Relaxed surfaces of Ca2InPN4 (I-4)

Miller indices refer to the conventional cell with roughly a = 5.4 Å, c = 7.7 Å. A slab's termination, or an adsorbate's site, needn't be the most stable one. Unless it was free, the lattice is the bulk crystal's, which may come from another functional.

A (101) slab (12 Ca, 6 In, 24 N and 6 P atoms), relaxed in r2SCAN with the first 18 atoms held:
48
Lattice="5.4233 0 0 0 9.2244 0 0 0 28.181" pbc="T T F"
Ca 2.712 4.442 11.897
Ca 0 9.054 11.897
N 0.937 2.816 12.709
N 3.649 7.428 12.709
Ca 2.712 1.338 12.994
Ca 0 5.951 12.994
N 4.324 4.076 13.824
N 1.613 8.688 13.824
P 0 2.847 14.09
P 2.712 7.46 14.09
N 4.486 1.524 14.487
N 1.774 6.136 14.487
In 2.712 4.356 15.187
In 0 8.968 15.187
N 1.099 2.973 15.341
N 3.811 7.586 15.341
Ca 2.712 1.253 16.284
Ca 0 5.865 16.284
Ca 0.109 3.286 7.915
N 0.416 5.516 8.285
N 3.889 1.639 8.402
Ca 5.423 9.064 8.543
Ca 2.669 5.109 8.877
N 1.826 2.937 9.553
P 2.865 1.601 9.695
P 0.02 5.992 9.796
N 4.649 7.442 9.834
N 1.793 0.312 10.042
N 4.477 4.848 10.519
In 2.755 7.734 10.729
In 0.044 2.946 10.817
N 1.387 6.082 10.788
N 3.869 1.583 11.056
Ca 5.367 2.627 17.225
N 3.626 4.225 17.167
N 1.048 9.049 17.262
Ca 2.665 7.144 17.373
N 4.208 0.742 18.271
N 1.609 5.294 18.43
N 4.709 7.28 18.368
P 5.362 8.756 18.497
P 2.685 4.038 18.56
N 1.753 2.671 18.74
In 2.383 0.68 19.212
In 5.193 5.519 19.381
N 3.841 3.957 19.783
N 0.639 9.101 19.96
Ca 5.262 2.124 20.206

A (310) slab (28 Ca, 14 In, 56 N and 14 P atoms), relaxed in r2SCAN with the first 44 atoms held:
112
Lattice="7.4617 0 0 0 17.1501 0 0 0 27.0251" pbc="T T F"
N 0.837 2.461 11.418
N 4.568 11.036 11.418
N 6.625 8.097 11.686
N 2.894 16.672 11.686
In 1.865 4.288 11.798
Ca 5.596 4.288 11.798
Ca 1.865 12.863 11.798
In 5.596 12.863 11.798
N 6.625 0.478 11.909
N 2.894 9.053 11.909
N 0.837 6.114 12.177
N 4.568 14.689 12.177
P 0 1.715 12.655
Ca 3.731 1.715 12.655
Ca 0 10.29 12.655
P 3.731 10.29 12.655
N 4.568 5.891 13.133
N 0.837 14.466 13.133
N 6.625 2.952 13.401
N 2.894 11.527 13.401
Ca 1.865 7.718 13.513
In 5.596 7.718 13.513
In 1.865 16.293 13.513
Ca 5.596 16.293 13.513
N 2.894 3.908 13.624
N 6.625 12.483 13.624
N 0.837 0.969 13.892
N 4.568 9.544 13.892
Ca 0 5.145 14.37
P 3.731 5.145 14.37
P 0 13.72 14.37
Ca 3.731 13.72 14.37
N 4.568 0.746 14.848
N 0.837 9.321 14.848
N 2.894 6.382 15.116
N 6.625 14.957 15.116
Ca 1.865 2.573 15.228
In 5.596 2.573 15.228
In 1.865 11.148 15.228
Ca 5.596 11.148 15.228
N 6.625 7.338 15.339
N 2.894 15.913 15.339
N 4.568 4.399 15.607
N 0.837 12.974 15.607
Ca 4.533 2.299 7.105
P 7.356 17.127 7.642
In 6.201 5.834 8.119
N 6.577 1.28 8.158
N 4.894 4.056 8.298
N 2.586 2.715 8.432
Ca 2.175 6.262 8.372
N 1.295 12.312 8.37
N 3.994 8.004 8.734
N 5.925 11.843 8.72
Ca 5.477 14.248 8.727
In 1.551 14.35 8.717
N 0.688 16.335 8.797
N 3.721 9.186 8.908
Ca 0.306 3.266 9.087
Ca 3.622 11.614 9.165
P 3.683 3.589 9.323
P 7.409 12.119 9.331
N 0.916 7.475 9.746
Ca 5.976 9.596 9.784
N 4.792 16.18 9.813
Ca 2.254 0.907 9.9
In 5.608 0.943 10.117
N 3.015 4.894 10.07
In 1.744 9.343 10.144
N 3.15 14.187 10.075
N 7.24 13.564 10.206
N 6.393 5.791 10.274
N 4.262 2.553 10.546
N 0.395 10.983 10.488
P 3.822 15.474 10.941
Ca 4.126 6.89 10.974
P 7.45 6.85 10.967
Ca 7.442 15.616 11.101
Ca 7.442 16.969 15.924
Ca 4.126 8.545 16.051
P 7.45 8.585 16.058
P 3.822 17.111 16.085
N 0.395 4.452 16.537
N 4.262 12.882 16.48
N 7.24 1.871 16.819
N 6.393 9.644 16.751
N 3.15 1.248 16.95
In 1.744 6.092 16.881
In 5.608 14.492 16.908
N 3.015 10.542 16.955
Ca 2.254 14.528 17.125
Ca 5.976 5.839 17.241
N 4.792 16.405 17.212
N 0.916 7.96 17.279
P 7.409 3.316 17.694
P 3.683 11.846 17.702
Ca 3.622 3.821 17.86
Ca 0.306 12.169 17.938
N 3.721 6.249 18.117
N 0.688 16.25 18.228
In 1.551 1.085 18.308
Ca 5.477 1.187 18.298
N 5.925 3.592 18.305
N 3.994 7.431 18.291
N 2.586 12.72 18.594
N 1.295 3.123 18.655
Ca 2.175 9.173 18.653
N 4.894 11.379 18.727
In 6.201 9.602 18.906
N 6.577 14.155 18.867
P 7.356 15.459 19.383
Ca 4.533 13.136 19.92

A (101) slab (6 Ca, 3 In, 12 N and 3 P atoms), relaxed in r2SCAN with the first 8 atoms held:
24
Lattice="5.4233 0 0 -2.7117 4.6122 0 0 0 27.3686" pbc="T T F"
N 0.937 2.816 11.897
Ca 2.712 1.338 12.181
N -1.099 4.076 13.012
P 0 2.847 13.278
N 4.486 1.524 13.675
In 2.712 4.356 14.375
N 1.099 2.973 14.528
Ca 2.712 1.253 15.472
N 3.711 1.334 7.661
Ca -2.564 4.489 7.695
P 2.831 1.467 9.016
N 1.978 2.874 8.995
N 1.783 0.241 9.426
In 0.079 2.997 9.898
N 4.013 1.494 10.183
Ca 2.752 4.386 11.016
N -1.636 4.279 16.224
Ca 0.074 2.608 16.579
P -2.326 4.03 17.709
N 2.177 2.636 17.766
N 4.899 0.764 18.012
N -1.011 3.853 18.715
In 3.012 0.97 18.966
Ca 0.378 2.321 19.575

A (301) slab (14 Ca, 7 In, 28 N and 7 P atoms), relaxed in r2SCAN with the first 19 atoms held:
56
Lattice="5.4233 0 0 -2.7117 11.5164 0 0 0 27.1091" pbc="T T F"
P 2.712 10.239 11.463
In 2.712 0.536 11.902
N 0.937 5.42 11.955
Ca 0 2.349 12.342
N 1.774 9.167 12.334
N -1.099 7.009 12.506
N -1.613 10.832 12.571
Ca 2.712 4.162 12.781
P 0 5.975 13.22
N 3.649 1.156 13.712
In 2.712 7.788 13.659
N -0.937 4.903 14.091
Ca 0 9.601 14.099
N 1.613 2.745 14.263
N 1.099 6.568 14.328
Ca 2.712 11.414 14.538
P 2.712 1.71 14.977
In 0 3.523 15.416
N -1.774 8.408 15.469
Ca 3.171 4.451 7.576
P -0.162 7.319 8.037
In 2.623 9.429 8.266
N 3.145 2.107 8.418
N -1.004 6.115 8.791
N 1.096 7.868 8.917
Ca -0.069 11.236 8.94
Ca -0.18 1.574 9.249
N 1.871 4.28 9.309
P 2.652 2.894 9.782
In 0.009 4.804 10.175
N -1.822 9.577 10.227
Ca 2.666 6.683 10.391
N 1.657 1.956 10.696
N 4.003 3.264 10.719
N 1.644 11.329 10.698
Ca -0.002 8.44 11.014
Ca 2.659 4.975 15.649
N 1.808 0.566 15.772
N 3.71 2.414 16.108
N 1.72 10.147 16.128
Ca -0.118 6.834 16.278
P 2.707 8.962 16.761
N 0.941 4.665 17.078
In -0.106 10.591 17.059
N 1.631 7.953 17.515
N 3.869 5.282 17.656
Ca -0.198 1.102 17.847
N -1.599 9.376 17.927
Ca 2.764 3.133 18.316
P -0.155 4.648 18.37
In 2.246 6.215 18.512
N 2.988 0.624 18.79
N -0.364 3.151 18.851
Ca -0.077 8.147 19.187
N 1.949 0.951 19.259
N 0.358 5.884 19.372
